Relaxed structures from a DFT study of an adlayer of (CH3)3CN on N-terminated ε-TaN(10-11)

They can include metastable forms and reference structures, such as a clean host or a free molecule. Learned potentials proposed many of the starting structures, and made any amorphous part.

A slab (C4H9N49Ta48), relaxed in rev-vdW-DF2 with the first 56 atoms held:
110
Lattice="10.7408 0 0 0 10.4199 0 0 0 27.5" pbc="T T F"
N 3.712 1.023 6
N 9.083 3.628 6
N 3.712 6.233 6
N 9.083 8.838 6
Ta 5.541 0 6.553
Ta 0.17 2.605 6.553
Ta 5.541 5.21 6.553
Ta 0.17 7.815 6.553
Ta 2.224 0 6.961
N 7.594 0.559 6.961
Ta 7.594 2.605 6.961
N 2.224 3.164 6.961
Ta 2.224 5.21 6.961
N 7.594 5.769 6.961
Ta 7.594 7.815 6.961
N 2.224 8.374 6.961
Ta 9.648 0 7.369
Ta 4.277 2.605 7.369
Ta 9.648 5.21 7.369
Ta 4.277 7.815 7.369
N 0.735 1.023 7.922
N 6.106 3.628 7.922
N 0.735 6.233 7.922
N 6.106 8.838 7.922
N 5.292 1.023 8.447
N 10.662 3.628 8.447
N 5.292 6.233 8.447
N 10.662 8.838 8.447
Ta 7.12 0 9
Ta 1.75 2.605 9
Ta 7.12 5.21 9
Ta 1.75 7.815 9
Ta 3.803 0 9.408
N 9.174 0.559 9.408
Ta 9.174 2.605 9.408
N 3.803 3.164 9.408
Ta 3.803 5.21 9.408
N 9.174 5.769 9.408
Ta 9.174 7.815 9.408
N 3.803 8.374 9.408
Ta 0.486 0 9.816
Ta 5.857 2.605 9.816
Ta 0.486 5.21 9.816
Ta 5.857 7.815 9.816
N 2.315 1.023 10.369
N 7.685 3.628 10.369
N 2.315 6.233 10.369
N 7.685 8.838 10.369
N 6.872 1.023 10.894
N 1.501 3.628 10.894
N 6.872 6.233 10.894
N 1.501 8.838 10.894
Ta 8.7 0 11.447
Ta 3.33 2.605 11.447
Ta 8.7 5.21 11.447
Ta 3.33 7.815 11.447
Ta 0.015 2.598 11.848
N 0.009 0.558 11.859
N 5.38 3.15 11.861
Ta 5.393 5.194 11.856
N 0.014 5.771 11.864
Ta 0.015 7.811 11.864
N 5.378 8.359 11.871
Ta 5.39 10.403 11.857
Ta 2.062 0.013 12.25
Ta 7.433 2.603 12.266
Ta 2.072 5.214 12.274
Ta 7.422 7.808 12.28
N 3.895 1.025 12.792
N 9.274 3.63 12.797
N 3.915 6.229 12.816
N 9.269 8.84 12.809
N 8.411 1.007 13.328
N 3.043 3.601 13.317
N 8.418 6.208 13.345
N 3.04 8.839 13.267
Ta 10.341 0.017 13.939
Ta 4.962 2.583 13.932
Ta 10.355 5.247 13.94
Ta 4.922 7.784 13.956
N 1.61 0.609 14.301
Ta 1.49 2.62 14.27
N 6.997 3.171 14.324
Ta 6.873 5.182 14.263
N 1.664 5.823 14.349
N 6.957 8.392 14.338
Ta 6.872 10.413 14.262
Ta 1.571 7.838 14.36
Ta 9.097 2.64 14.596
Ta 3.742 5.147 14.61
Ta 9.112 7.851 14.606
Ta 3.619 10.404 14.637
N 5.348 0.907 15.148
N 0 3.591 15.163
N 5.369 6.121 15.165
N 0.019 8.8 15.178
N 3.542 8.54 15.591
H 5.648 7.637 17.139
C 3.624 8.439 17.075
H 3.515 6.263 17.156
H 1.911 7.075 17.213
H 5.562 9.422 17.24
H 3.333 0.176 17.32
H 1.806 9.641 17.305
C 2.961 7.138 17.545
C 5.082 8.482 17.553
C 2.854 9.646 17.644
H 2.971 7.063 18.644
H 5.122 8.429 18.652
H 2.869 9.66 18.745

A slab (C4H9N49Ta48), relaxed in rev-vdW-DF2 with the first 56 atoms held:
110
Lattice="10.7408 0 0 0 10.4199 0 0 0 27.5" pbc="T T F"
N 3.712 1.023 6
N 9.083 3.628 6
N 3.712 6.233 6
N 9.083 8.838 6
Ta 5.541 0 6.553
Ta 0.17 2.605 6.553
Ta 5.541 5.21 6.553
Ta 0.17 7.815 6.553
Ta 2.224 0 6.961
N 7.594 0.559 6.961
Ta 7.594 2.605 6.961
N 2.224 3.164 6.961
Ta 2.224 5.21 6.961
N 7.594 5.769 6.961
Ta 7.594 7.815 6.961
N 2.224 8.374 6.961
Ta 9.648 0 7.369
Ta 4.277 2.605 7.369
Ta 9.648 5.21 7.369
Ta 4.277 7.815 7.369
N 0.735 1.023 7.922
N 6.106 3.628 7.922
N 0.735 6.233 7.922
N 6.106 8.838 7.922
N 5.292 1.023 8.447
N 10.662 3.628 8.447
N 5.292 6.233 8.447
N 10.662 8.838 8.447
Ta 7.12 0 9
Ta 1.75 2.605 9
Ta 7.12 5.21 9
Ta 1.75 7.815 9
Ta 3.803 0 9.408
N 9.174 0.559 9.408
Ta 9.174 2.605 9.408
N 3.803 3.164 9.408
Ta 3.803 5.21 9.408
N 9.174 5.769 9.408
Ta 9.174 7.815 9.408
N 3.803 8.374 9.408
Ta 0.486 0 9.816
Ta 5.857 2.605 9.816
Ta 0.486 5.21 9.816
Ta 5.857 7.815 9.816
N 2.315 1.023 10.369
N 7.685 3.628 10.369
N 2.315 6.233 10.369
N 7.685 8.838 10.369
N 6.872 1.023 10.894
N 1.501 3.628 10.894
N 6.872 6.233 10.894
N 1.501 8.838 10.894
Ta 8.7 0 11.447
Ta 3.33 2.605 11.447
Ta 8.7 5.21 11.447
Ta 3.33 7.815 11.447
Ta 0.015 7.808 11.848
N 0.015 0.561 11.864
Ta 0.015 2.602 11.864
N 5.378 3.149 11.871
Ta 5.39 5.193 11.857
N 0.009 5.768 11.859
N 5.38 8.36 11.861
Ta 5.393 10.404 11.856
Ta 2.062 5.223 12.25
Ta 2.072 0.004 12.274
Ta 7.422 2.598 12.28
Ta 7.434 7.813 12.266
N 3.915 1.019 12.816
N 9.269 3.63 12.809
N 3.895 6.234 12.792
N 9.274 8.839 12.797
N 8.418 0.999 13.345
N 3.04 3.63 13.268
N 8.411 6.217 13.327
N 3.043 8.811 13.316
Ta 10.355 0.037 13.94
Ta 10.341 5.227 13.939
Ta 4.962 7.793 13.932
Ta 4.922 2.574 13.956
N 1.664 0.614 14.349
N 6.957 3.182 14.338
Ta 6.872 5.203 14.262
N 1.61 5.819 14.301
Ta 1.491 7.831 14.27
N 6.998 8.382 14.324
Ta 6.873 10.392 14.263
Ta 1.571 2.628 14.36
Ta 9.112 2.641 14.606
Ta 3.618 5.195 14.637
Ta 9.097 7.85 14.596
Ta 3.743 10.357 14.61
N 5.348 6.118 15.147
N 5.369 0.911 15.166
N 0.019 3.59 15.177
N 0 8.801 15.162
N 3.549 3.331 15.591
H 5.658 2.437 17.138
C 3.631 3.233 17.075
H 3.529 1.058 17.16
H 1.922 1.866 17.212
H 5.567 4.222 17.239
H 1.81 4.432 17.304
H 3.334 5.391 17.313
C 2.971 1.932 17.547
C 5.089 3.28 17.552
C 2.859 4.441 17.641
H 2.98 1.859 18.646
H 5.129 3.228 18.651
H 2.877 4.458 18.742

A slab (C8H18N50Ta48), relaxed in rev-vdW-DF2 with the first 56 atoms held:
124
Lattice="10.7408 0 0 0 10.4199 0 0 0 27.5" pbc="T T F"
N 3.712 1.023 6
N 9.083 3.628 6
N 3.712 6.233 6
N 9.083 8.838 6
Ta 5.541 0 6.553
Ta 0.17 2.605 6.553
Ta 5.541 5.21 6.553
Ta 0.17 7.815 6.553
Ta 2.224 0 6.961
N 7.594 0.559 6.961
Ta 7.594 2.605 6.961
N 2.224 3.164 6.961
Ta 2.224 5.21 6.961
N 7.594 5.769 6.961
Ta 7.594 7.815 6.961
N 2.224 8.374 6.961
Ta 9.648 0 7.369
Ta 4.277 2.605 7.369
Ta 9.648 5.21 7.369
Ta 4.277 7.815 7.369
N 0.735 1.023 7.922
N 6.106 3.628 7.922
N 0.735 6.233 7.922
N 6.106 8.838 7.922
N 5.292 1.023 8.447
N 10.662 3.628 8.447
N 5.292 6.233 8.447
N 10.662 8.838 8.447
Ta 7.12 0 9
Ta 1.75 2.605 9
Ta 7.12 5.21 9
Ta 1.75 7.815 9
Ta 3.803 0 9.408
N 9.174 0.559 9.408
Ta 9.174 2.605 9.408
N 3.803 3.164 9.408
Ta 3.803 5.21 9.408
N 9.174 5.769 9.408
Ta 9.174 7.815 9.408
N 3.803 8.374 9.408
Ta 0.486 0 9.816
Ta 5.857 2.605 9.816
Ta 0.486 5.21 9.816
Ta 5.857 7.815 9.816
N 2.315 1.023 10.369
N 7.685 3.628 10.369
N 2.315 6.233 10.369
N 7.685 8.838 10.369
N 6.872 1.023 10.894
N 1.501 3.628 10.894
N 6.872 6.233 10.894
N 1.501 8.838 10.894
Ta 8.7 0 11.447
Ta 3.33 2.605 11.447
Ta 8.7 5.21 11.447
Ta 3.33 7.815 11.447
Ta 0.02 2.589 11.844
Ta 5.381 0.001 11.855
N 0.016 0.548 11.863
N 5.386 3.158 11.867
Ta 5.39 5.197 11.853
N 0.011 5.771 11.867
Ta 0.009 7.816 11.865
N 5.38 8.373 11.859
Ta 2.07 0.008 12.259
Ta 7.439 2.606 12.272
Ta 2.062 5.213 12.286
Ta 7.431 7.827 12.268
N 3.886 1.042 12.793
N 9.287 3.62 12.802
N 3.918 6.223 12.805
N 9.259 8.852 12.804
N 8.417 1 13.325
N 3.046 3.6 13.335
N 8.43 6.215 13.278
N 3.063 8.814 13.29
Ta 4.966 2.596 13.937
Ta 10.324 5.197 13.926
Ta 4.966 7.779 13.92
Ta 10.337 10.383 13.948
Ta 6.853 0.008 14.26
N 1.603 0.585 14.283
Ta 1.496 2.59 14.252
N 7.019 3.195 14.333
N 6.973 8.425 14.306
Ta 6.972 5.22 14.374
N 1.641 5.82 14.358
Ta 1.585 7.838 14.394
Ta 9.096 2.586 14.602
Ta 3.762 5.195 14.608
Ta 9.043 7.748 14.66
Ta 3.644 10.349 14.662
N 5.339 0.914 15.162
N 0.009 3.551 15.152
N 5.384 6.169 15.181
N 10.711 8.733 15.198
N 8.57 6.034 15.725
N 3.138 8.723 15.773
H 8.905 3.539 16.933
H 7.17 4.046 17.039
H 3.706 6.343 17.091
H 1.935 6.67 17.133
H 0.012 5.231 17.166
C 8.627 5.695 17.168
H 5.366 8.264 17.22
C 3.2 8.458 17.229
C 8.189 4.24 17.414
H 6.637 6.508 17.526
H 10.366 6.94 17.544
C 2.914 6.978 17.531
H 1.134 9.128 17.502
H 4.789 9.904 17.613
C 10.052 5.895 17.695
H 7.96 7.678 17.78
C 4.591 8.83 17.758
H 2.355 10.399 17.75
C 7.658 6.626 17.916
C 2.132 9.332 17.915
H 8.202 3.997 18.488
H 2.909 6.786 18.615
H 10.105 5.672 18.773
H 4.675 8.604 18.832
H 7.656 6.404 18.995
H 2.12 9.145 19

A slab (C8H18N50Ta48), relaxed in rev-vdW-DF2 with the first 56 atoms held:
124
Lattice="10.7408 0 0 0 10.4199 0 0 0 27.5" pbc="T T F"
N 3.712 1.023 6
N 9.083 3.628 6
N 3.712 6.233 6
N 9.083 8.838 6
Ta 5.541 0 6.553
Ta 0.17 2.605 6.553
Ta 5.541 5.21 6.553
Ta 0.17 7.815 6.553
Ta 2.224 0 6.961
N 7.594 0.559 6.961
Ta 7.594 2.605 6.961
N 2.224 3.164 6.961
Ta 2.224 5.21 6.961
N 7.594 5.769 6.961
Ta 7.594 7.815 6.961
N 2.224 8.374 6.961
Ta 9.648 0 7.369
Ta 4.277 2.605 7.369
Ta 9.648 5.21 7.369
Ta 4.277 7.815 7.369
N 0.735 1.023 7.922
N 6.106 3.628 7.922
N 0.735 6.233 7.922
N 6.106 8.838 7.922
N 5.292 1.023 8.447
N 10.662 3.628 8.447
N 5.292 6.233 8.447
N 10.662 8.838 8.447
Ta 7.12 0 9
Ta 1.75 2.605 9
Ta 7.12 5.21 9
Ta 1.75 7.815 9
Ta 3.803 0 9.408
N 9.174 0.559 9.408
Ta 9.174 2.605 9.408
N 3.803 3.164 9.408
Ta 3.803 5.21 9.408
N 9.174 5.769 9.408
Ta 9.174 7.815 9.408
N 3.803 8.374 9.408
Ta 0.486 0 9.816
Ta 5.857 2.605 9.816
Ta 0.486 5.21 9.816
Ta 5.857 7.815 9.816
N 2.315 1.023 10.369
N 7.685 3.628 10.369
N 2.315 6.233 10.369
N 7.685 8.838 10.369
N 6.872 1.023 10.894
N 1.501 3.628 10.894
N 6.872 6.233 10.894
N 1.501 8.838 10.894
Ta 8.7 0 11.447
Ta 3.33 2.605 11.447
Ta 8.7 5.21 11.447
Ta 3.33 7.815 11.447
Ta 0.02 7.799 11.844
N 0.012 0.561 11.867
Ta 0.009 2.606 11.865
N 5.38 3.163 11.859
Ta 5.381 5.21 11.855
N 0.016 5.757 11.864
N 5.386 8.368 11.868
Ta 5.39 10.407 11.853
Ta 2.062 0.003 12.286
Ta 7.431 2.617 12.268
Ta 2.07 5.217 12.259
Ta 7.439 7.816 12.272
N 3.918 1.012 12.804
N 9.259 3.642 12.804
N 3.886 6.251 12.793
N 9.288 8.83 12.801
N 8.429 1.005 13.278
N 3.063 3.604 13.289
N 8.417 6.21 13.325
N 3.046 8.81 13.335
Ta 4.965 2.569 13.92
Ta 10.336 5.173 13.949
Ta 4.966 7.805 13.938
Ta 10.324 10.406 13.927
N 6.974 3.215 14.307
Ta 6.854 5.218 14.261
N 1.603 5.793 14.284
Ta 1.496 7.799 14.252
N 7.019 8.404 14.333
Ta 6.972 0.009 14.373
N 1.641 0.61 14.358
Ta 1.585 2.627 14.394
Ta 9.096 7.795 14.602
Ta 3.763 10.404 14.608
Ta 9.043 2.538 14.659
Ta 3.644 5.139 14.662
N 5.385 0.958 15.18
N 10.711 3.522 15.199
N 5.339 6.123 15.163
N 0.01 8.761 15.151
N 8.576 0.819 15.723
N 3.142 3.508 15.771
H 8.924 8.748 16.937
H 7.186 9.247 17.039
H 3.696 1.122 17.098
H 1.927 1.465 17.123
H 0.024 0.028 17.155
C 8.636 0.482 17.166
H 5.369 3.031 17.201
C 3.206 3.243 17.226
C 8.203 9.446 17.415
H 6.645 1.288 17.529
H 10.372 1.734 17.536
C 2.906 1.766 17.528
H 1.147 3.929 17.514
H 4.808 4.673 17.61
C 10.063 0.688 17.688
C 4.603 3.6 17.748
H 7.963 2.464 17.777
H 2.38 5.191 17.754
C 7.667 1.411 17.915
C 2.15 4.125 17.919
H 8.216 9.205 18.489
H 2.889 1.577 18.613
H 10.123 0.465 18.765
H 4.693 3.364 18.82
H 7.668 1.191 18.994
H 2.142 3.937 19.004

A slab (C12H27N51Ta48), relaxed in rev-vdW-DF2 with the first 56 atoms held:
138
Lattice="10.7408 0 0 0 10.4199 0 0 0 27.5" pbc="T T F"
N 3.712 1.023 6
N 9.083 3.628 6
N 3.712 6.233 6
N 9.083 8.838 6
Ta 5.541 0 6.553
Ta 0.17 2.605 6.553
Ta 5.541 5.21 6.553
Ta 0.17 7.815 6.553
Ta 2.224 0 6.961
N 7.594 0.559 6.961
Ta 7.594 2.605 6.961
N 2.224 3.164 6.961
Ta 2.224 5.21 6.961
N 7.594 5.769 6.961
Ta 7.594 7.815 6.961
N 2.224 8.374 6.961
Ta 9.648 0 7.369
Ta 4.277 2.605 7.369
Ta 9.648 5.21 7.369
Ta 4.277 7.815 7.369
N 0.735 1.023 7.922
N 6.106 3.628 7.922
N 0.735 6.233 7.922
N 6.106 8.838 7.922
N 5.292 1.023 8.447
N 10.662 3.628 8.447
N 5.292 6.233 8.447
N 10.662 8.838 8.447
Ta 7.12 0 9
Ta 1.75 2.605 9
Ta 7.12 5.21 9
Ta 1.75 7.815 9
Ta 3.803 0 9.408
N 9.174 0.559 9.408
Ta 9.174 2.605 9.408
N 3.803 3.164 9.408
Ta 3.803 5.21 9.408
N 9.174 5.769 9.408
Ta 9.174 7.815 9.408
N 3.803 8.374 9.408
Ta 0.486 0 9.816
Ta 5.857 2.605 9.816
Ta 0.486 5.21 9.816
Ta 5.857 7.815 9.816
N 2.315 1.023 10.369
N 7.685 3.628 10.369
N 2.315 6.233 10.369
N 7.685 8.838 10.369
N 6.872 1.023 10.894
N 1.501 3.628 10.894
N 6.872 6.233 10.894
N 1.501 8.838 10.894
Ta 8.7 0 11.447
Ta 3.33 2.605 11.447
Ta 8.7 5.21 11.447
Ta 3.33 7.815 11.447
Ta 0.014 2.596 11.848
Ta 5.388 5.202 11.85
Ta 5.377 0.008 11.861
N 0.01 0.548 11.859
N 5.39 3.163 11.869
N 0.012 5.761 11.867
Ta 0.013 7.806 11.857
N 5.386 8.383 11.866
Ta 2.062 0.008 12.265
Ta 7.443 2.614 12.27
Ta 2.06 5.213 12.286
Ta 7.435 7.827 12.275
N 3.887 1.042 12.803
N 9.269 3.635 12.788
N 3.92 6.227 12.807
N 9.271 8.842 12.791
N 8.438 0.993 13.301
N 3.044 3.601 13.33
N 8.438 6.208 13.289
N 3.062 8.816 13.279
Ta 10.317 5.144 13.921
Ta 4.965 7.796 13.93
Ta 10.325 10.333 13.917
Ta 4.964 2.589 13.951
Ta 1.487 2.587 14.246
N 1.598 0.582 14.299
N 6.993 3.217 14.296
N 6.993 8.45 14.316
Ta 6.931 0.037 14.38
Ta 6.96 5.232 14.364
N 1.641 5.799 14.355
Ta 1.595 7.821 14.371
Ta 3.757 5.197 14.608
Ta 9.001 2.493 14.679
Ta 9.042 7.71 14.664
Ta 3.667 10.357 14.658
N 5.327 0.937 15.203
N 10.727 3.491 15.154
N 5.372 6.176 15.184
N 10.735 8.712 15.175
N 3.173 8.659 15.73
N 8.459 0.925 15.825
N 8.478 6.101 15.788
H 9.155 3.66 16.827
H 7.354 3.887 16.928
H 9.279 8.963 16.925
H 3.64 6.236 17.04
H 7.476 9.084 16.95
H 1.88 6.635 17.064
C 8.527 5.697 17.211
H 5.362 8.092 17.175
C 3.215 8.372 17.185
C 8.512 0.546 17.256
H 10.68 0.566 17.305
C 8.332 4.192 17.337
H 10.684 5.518 17.28
C 8.412 9.45 17.401
H 6.368 0.825 17.521
C 2.867 6.902 17.473
H 1.175 9.085 17.469
H 6.407 6.041 17.561
H 4.841 9.75 17.596
H 10.091 7.14 17.736
C 4.613 8.682 17.724
H 2.424 10.332 17.72
C 9.89 6.062 17.814
C 9.843 0.997 17.875
H 9.956 2.088 17.868
C 2.177 9.269 17.881
C 7.302 1.122 18.017
C 7.37 6.325 18.008
H 7.427 7.412 18.035
H 7.315 2.211 18.064
H 8.368 3.888 18.393
H 8.414 9.162 18.464
H 2.845 6.704 18.556
H 4.691 8.437 18.796
H 9.922 0.65 18.918
H 9.934 5.78 18.878
H 7.298 0.734 19.047
H 7.398 5.955 19.046
H 2.161 9.077 18.966

A slab (C12H27N51Ta48), relaxed in rev-vdW-DF2 with the first 56 atoms held:
138
Lattice="10.7408 0 0 0 10.4199 0 0 0 27.5" pbc="T T F"
N 3.712 1.023 6
N 9.083 3.628 6
N 3.712 6.233 6
N 9.083 8.838 6
Ta 5.541 0 6.553
Ta 0.17 2.605 6.553
Ta 5.541 5.21 6.553
Ta 0.17 7.815 6.553
Ta 2.224 0 6.961
N 7.594 0.559 6.961
Ta 7.594 2.605 6.961
N 2.224 3.164 6.961
Ta 2.224 5.21 6.961
N 7.594 5.769 6.961
Ta 7.594 7.815 6.961
N 2.224 8.374 6.961
Ta 9.648 0 7.369
Ta 4.277 2.605 7.369
Ta 9.648 5.21 7.369
Ta 4.277 7.815 7.369
N 0.735 1.023 7.922
N 6.106 3.628 7.922
N 0.735 6.233 7.922
N 6.106 8.838 7.922
N 5.292 1.023 8.447
N 10.662 3.628 8.447
N 5.292 6.233 8.447
N 10.662 8.838 8.447
Ta 7.12 0 9
Ta 1.75 2.605 9
Ta 7.12 5.21 9
Ta 1.75 7.815 9
Ta 3.803 0 9.408
N 9.174 0.559 9.408
Ta 9.174 2.605 9.408
N 3.803 3.164 9.408
Ta 3.803 5.21 9.408
N 9.174 5.769 9.408
Ta 9.174 7.815 9.408
N 3.803 8.374 9.408
Ta 0.486 0 9.816
Ta 5.857 2.605 9.816
Ta 0.486 5.21 9.816
Ta 5.857 7.815 9.816
N 2.315 1.023 10.369
N 7.685 3.628 10.369
N 2.315 6.233 10.369
N 7.685 8.838 10.369
N 6.872 1.023 10.894
N 1.501 3.628 10.894
N 6.872 6.233 10.894
N 1.501 8.838 10.894
Ta 8.7 0 11.447
Ta 3.33 2.605 11.447
Ta 8.7 5.21 11.447
Ta 3.33 7.815 11.447
Ta 0.017 2.59 11.847
Ta 5.375 0.008 11.863
N 0.01 0.543 11.869
N 5.387 3.163 11.867
Ta 5.389 5.202 11.851
N 0.011 5.765 11.864
Ta 0.011 7.81 11.86
N 5.387 8.383 11.867
Ta 2.057 0.004 12.267
Ta 7.437 2.615 12.262
Ta 2.06 5.216 12.286
Ta 7.438 7.828 12.279
N 3.882 1.042 12.801
N 9.274 3.631 12.781
N 3.92 6.228 12.806
N 9.27 8.847 12.803
N 8.425 1.006 13.283
N 3.044 3.603 13.329
N 8.439 6.2 13.295
N 3.063 8.815 13.284
Ta 4.958 2.585 13.948
Ta 10.325 5.144 13.915
Ta 4.969 7.796 13.929
Ta 10.295 10.34 13.947
Ta 1.494 2.588 14.247
N 1.576 0.581 14.297
N 6.997 3.206 14.299
N 6.998 8.451 14.325
Ta 6.937 0.037 14.373
Ta 6.956 5.227 14.368
N 1.647 5.802 14.356
Ta 1.586 7.825 14.372
Ta 9.005 2.527 14.647
Ta 3.758 5.199 14.607
Ta 9.039 7.681 14.678
Ta 3.66 10.358 14.66
N 5.343 0.927 15.192
N 10.729 3.499 15.155
N 5.368 6.181 15.187
N 10.723 8.697 15.177
N 8.665 0.791 15.715
N 3.157 8.685 15.746
N 8.422 6.13 15.823
H 8.849 3.614 16.767
H 7.085 4.003 16.925
H 8.028 8.936 16.921
H 3.646 6.267 17.048
H 1.886 6.652 17.098
C 8.745 0.539 17.183
H 0.151 0.844 17.221
C 8.435 5.689 17.234
H 5.371 8.191 17.162
C 3.209 8.4 17.198
H 9.793 9.045 17.217
C 8.094 4.205 17.322
H 10.576 5.328 17.287
H 7.149 2.029 17.486
C 2.877 6.928 17.492
H 1.168 9.102 17.488
C 8.819 9.463 17.487
H 6.627 0.359 17.64
H 6.36 6.232 17.588
H 4.793 9.817 17.621
H 9.986 2.285 17.726
C 4.605 8.738 17.73
H 2.41 10.353 17.745
C 10.005 1.19 17.775
C 9.827 5.919 17.839
H 10.108 6.98 17.784
C 7.456 1.048 17.854
C 2.168 9.289 17.9
C 7.342 6.403 18.051
H 7.512 7.479 18.121
H 8.124 3.849 18.362
H 2.872 6.731 18.576
H 8.637 9.279 18.558
H 10.126 0.896 18.83
H 4.701 8.474 18.796
H 7.589 1.096 18.947
H 9.85 5.61 18.896
H 2.153 9.091 18.984
H 7.324 5.995 19.074

A slab (C12H27N51Ta48), relaxed in rev-vdW-DF2 with the first 56 atoms held:
138
Lattice="10.7408 0 0 0 10.4199 0 0 0 27.5" pbc="T T F"
N 3.712 1.023 6
N 9.083 3.628 6
N 3.712 6.233 6
N 9.083 8.838 6
Ta 5.541 0 6.553
Ta 0.17 2.605 6.553
Ta 5.541 5.21 6.553
Ta 0.17 7.815 6.553
Ta 2.224 0 6.961
N 7.594 0.559 6.961
Ta 7.594 2.605 6.961
N 2.224 3.164 6.961
Ta 2.224 5.21 6.961
N 7.594 5.769 6.961
Ta 7.594 7.815 6.961
N 2.224 8.374 6.961
Ta 9.648 0 7.369
Ta 4.277 2.605 7.369
Ta 9.648 5.21 7.369
Ta 4.277 7.815 7.369
N 0.735 1.023 7.922
N 6.106 3.628 7.922
N 0.735 6.233 7.922
N 6.106 8.838 7.922
N 5.292 1.023 8.447
N 10.662 3.628 8.447
N 5.292 6.233 8.447
N 10.662 8.838 8.447
Ta 7.12 0 9
Ta 1.75 2.605 9
Ta 7.12 5.21 9
Ta 1.75 7.815 9
Ta 3.803 0 9.408
N 9.174 0.559 9.408
Ta 9.174 2.605 9.408
N 3.803 3.164 9.408
Ta 3.803 5.21 9.408
N 9.174 5.769 9.408
Ta 9.174 7.815 9.408
N 3.803 8.374 9.408
Ta 0.486 0 9.816
Ta 5.857 2.605 9.816
Ta 0.486 5.21 9.816
Ta 5.857 7.815 9.816
N 2.315 1.023 10.369
N 7.685 3.628 10.369
N 2.315 6.233 10.369
N 7.685 8.838 10.369
N 6.872 1.023 10.894
N 1.501 3.628 10.894
N 6.872 6.233 10.894
N 1.501 8.838 10.894
Ta 8.7 0 11.447
Ta 3.33 2.605 11.447
Ta 8.7 5.21 11.447
Ta 3.33 7.815 11.447
Ta 0.018 2.59 11.847
Ta 5.375 0.008 11.863
N 0.01 0.543 11.87
N 5.387 3.163 11.868
Ta 5.389 5.202 11.851
N 0.011 5.765 11.864
Ta 0.011 7.81 11.86
N 5.387 8.382 11.867
Ta 2.056 0.004 12.267
Ta 7.437 2.615 12.262
Ta 2.061 5.216 12.286
Ta 7.438 7.827 12.279
N 3.882 1.042 12.802
N 9.274 3.631 12.781
N 3.921 6.228 12.807
N 9.27 8.848 12.803
N 8.425 1.007 13.282
N 3.045 3.603 13.329
N 8.439 6.2 13.294
N 3.063 8.816 13.282
Ta 4.958 2.586 13.948
Ta 10.326 5.144 13.914
Ta 4.967 7.797 13.93
Ta 10.293 10.34 13.948
Ta 1.495 2.587 14.247
N 1.576 0.58 14.298
N 6.997 3.207 14.299
N 6.997 8.45 14.325
Ta 6.937 0.036 14.371
Ta 6.956 5.227 14.367
N 1.647 5.803 14.355
Ta 1.587 7.825 14.371
Ta 9.006 2.529 14.646
Ta 3.758 5.198 14.608
Ta 9.039 7.68 14.678
Ta 3.662 10.36 14.658
N 5.344 0.927 15.192
N 10.73 3.499 15.154
N 5.368 6.179 15.188
N 10.724 8.694 15.176
N 8.678 0.786 15.711
N 3.168 8.673 15.736
N 8.427 6.127 15.823
H 8.852 3.608 16.76
H 7.089 4 16.93
H 8.043 8.932 16.922
H 3.644 6.259 17.054
H 1.886 6.656 17.095
C 8.758 0.536 17.179
H 0.164 0.845 17.216
C 8.445 5.683 17.232
H 5.379 8.171 17.157
C 3.219 8.395 17.19
H 9.807 9.041 17.219
C 8.101 4.2 17.32
H 10.585 5.317 17.277
H 7.157 2.022 17.476
C 2.877 6.927 17.491
H 1.183 9.115 17.469
C 8.832 9.461 17.488
H 6.643 0.352 17.647
H 6.374 6.236 17.59
H 4.811 9.804 17.604
H 9.998 2.284 17.72
C 4.617 8.727 17.721
H 2.435 10.356 17.727
C 10.019 1.189 17.77
C 9.84 5.91 17.831
H 10.123 6.97 17.775
C 7.469 1.045 17.851
C 2.184 9.294 17.886
C 7.357 6.399 18.054
H 7.533 7.474 18.128
H 8.138 3.841 18.359
H 2.866 6.736 18.576
H 8.648 9.28 18.559
H 10.14 0.897 18.825
H 4.711 8.47 18.788
H 7.607 1.103 18.943
H 9.866 5.601 18.889
H 2.162 9.102 18.97
H 7.337 5.985 19.075
